Relaxed crystal structures

CoH (Fm-3m), relaxed in OFR2:
{"group": "Fm-3m", "cell": {"a": 3.656}, "sites": [["Co", "4a", 0, 0, 0], ["H", "4b", 0.5, 0.5, 0.5]]}
